Relaxed structures: Pnma SrRuO3(010) on Pm-3m NbRh3(100)

1 cell of SrRuO3(010) on 2 of NbRh3(100), with [001] along [011]; the film is strained by −1.3% and −2.0% in the plane and +1.8% along its normal. The learned potential PET-MAD placed the film on the substrate, for up to three pairs of terminations. DFT then relaxed up to 6 Å on each side of the interface, with the rest of the substrate held and the rest of the film rigid, and the same atoms of each slab alone.

The interface (6 Nb, 18 O, 18 Rh, 6 Ru and 6 Sr atoms), relaxed in r2SCAN+rVV10:
54
Lattice="3.8597 3.8597 0 -3.8597 3.8597 0 0 0 34.56" pbc="T T F"
Rh 0.002 1.93 6.523
Rh -1.927 3.857 6.523
Rh 1.933 3.857 6.523
Rh 0.002 5.789 6.523
Nb 0 0 8.279
Nb 0 3.859 8.279
Rh -1.93 5.788 8.321
Rh 1.93 5.788 8.321
Rh 0.001 1.929 10.256
Rh -1.931 3.859 10.257
Rh 1.929 3.859 10.257
Rh 0.001 5.788 10.256
Nb 0.007 0.026 12.166
Rh -1.938 1.938 12.161
Nb 0.009 3.851 12.151
Rh -1.913 5.795 12.166
Rh 0.014 1.948 14.033
Rh -1.906 3.858 14.096
Rh 1.943 3.892 14.093
Rh 0.018 5.795 14.111
Rh 1.859 1.959 15.938
Rh -1.789 1.95 16.018
Nb -0.002 3.995 16.046
Nb 0.01 7.637 15.976
O 0.005 7.352 17.921
O -1.489 1.992 18.003
Ru 1.919 3.843 17.969
Ru -1.956 4.007 17.971
O 0.004 4.333 18.012
O 1.688 1.995 18.558
Sr -0.085 5.904 20.092
Sr -0.112 2.075 20.167
O -2.064 3.707 20.189
O 2.054 4.125 20.183
O 1.625 1.992 21.929
O -0.002 4.236 21.933
Ru -1.927 3.924 22.12
Ru 1.924 3.919 22.118
O -0.002 7.483 22.31
O -1.636 1.992 22.366
Sr 0.088 1.887 24.106
O 1.717 3.717 24.106
O -1.716 4.143 24.106
Sr 0.114 5.772 24.106
O -1.69 1.986 25.874
O 0.016 7.551 25.874
Ru -1.915 3.916 26.103
Ru 1.945 3.916 26.103
O 1.72 1.987 26.333
O 0.014 4.141 26.333
Sr -0.059 2.085 28.101
O -2.114 3.689 28.101
O 2.172 4.115 28.101
Sr -0.084 5.919 28.101

The strained slab of Pnma SrRuO3(010) alone (18 O, 6 Ru and 6 Sr atoms), relaxed in r2SCAN+rVV10:
30
Lattice="3.8597 3.8597 0 -3.8597 3.8597 0 0 0 24" pbc="T T F"
O -1.734 2.037 6.974
O 0.01 7.641 6.974
Ru -1.955 3.937 7.265
Ru 1.97 4.003 7.265
O 1.782 2.037 7.408
O 0.01 4.125 7.407
Sr -0.032 2.139 9.097
Sr -0.092 5.939 9.097
O -2.131 3.72 9.189
O 2.186 4.178 9.189
O 1.657 2.024 10.915
O 0.023 4.249 10.915
Ru 1.944 3.946 11.165
Ru -1.9 3.962 11.165
O -1.611 2.025 11.364
O 0.021 7.517 11.364
Sr 0.103 1.918 13.113
O 1.732 3.748 13.113
O -1.702 4.174 13.113
Sr 0.128 5.803 13.113
O -1.676 2.016 14.882
O 0.03 7.582 14.882
Ru -1.901 3.947 15.111
Ru 1.959 3.947 15.111
O 1.734 2.018 15.34
O 0.028 4.172 15.34
Sr -0.045 2.116 17.108
O -2.1 3.72 17.108
O 2.186 4.146 17.108
Sr -0.07 5.95 17.108

The interface (6 Nb, 18 O, 18 Rh, 6 Ru and 6 Sr atoms), relaxed in r2SCAN+rVV10:
54
Lattice="3.8597 3.8597 0 -3.8597 3.8597 0 0 0 35.84" pbc="T T F"
Rh -1.93 1.93 7.112
Rh 1.93 1.93 7.112
Nb -3.857 3.859 7.159
Nb 0.002 3.859 7.159
Rh -0.001 1.928 8.97
Rh -1.932 3.86 8.971
Rh 1.928 3.86 8.971
Rh -0.001 5.788 8.97
Rh -1.929 1.93 10.92
Rh 1.93 1.93 10.92
Nb -0.001 0.001 10.958
Nb -0.001 3.86 10.958
Rh 0.008 1.92 12.833
Rh -1.921 3.851 12.833
Rh 1.936 3.852 12.818
Rh 0.007 5.783 12.818
Rh 1.911 5.744 14.736
Rh -1.886 5.807 14.736
Nb -0.024 3.802 14.833
Nb -3.803 3.882 14.833
Rh 0.02 1.911 16.633
Rh -1.913 3.838 16.633
Rh 1.997 3.836 16.606
Rh 0.022 5.721 16.607
O 2.186 3.833 18.566
O 0.022 5.529 18.567
Ru -1.867 1.969 18.666
Ru -1.973 5.723 18.667
O -2.072 3.835 19.149
O 0.02 2.066 19.151
Sr -0.061 3.91 20.742
Sr 3.803 3.914 20.742
O 1.764 5.537 20.803
O -1.683 5.949 20.802
O 0.037 2.188 22.539
O -2.196 3.816 22.539
Ru -1.889 1.891 22.734
Ru -1.899 5.742 22.734
O 2.255 3.816 22.972
O 0.036 5.457 22.972
O -1.681 2.1 24.719
Sr 0.149 3.729 24.719
O -2.107 5.533 24.719
Sr 0.123 7.563 24.719
O 2.205 3.802 26.487
O 0.05 5.507 26.487
Ru -1.88 5.732 26.717
Ru 1.979 5.732 26.717
O 0.049 2.098 26.946
O -2.105 3.803 26.946
Sr -0.024 0.042 28.714
Sr -0.049 3.876 28.714
O 1.78 5.505 28.714
O -1.653 5.931 28.714
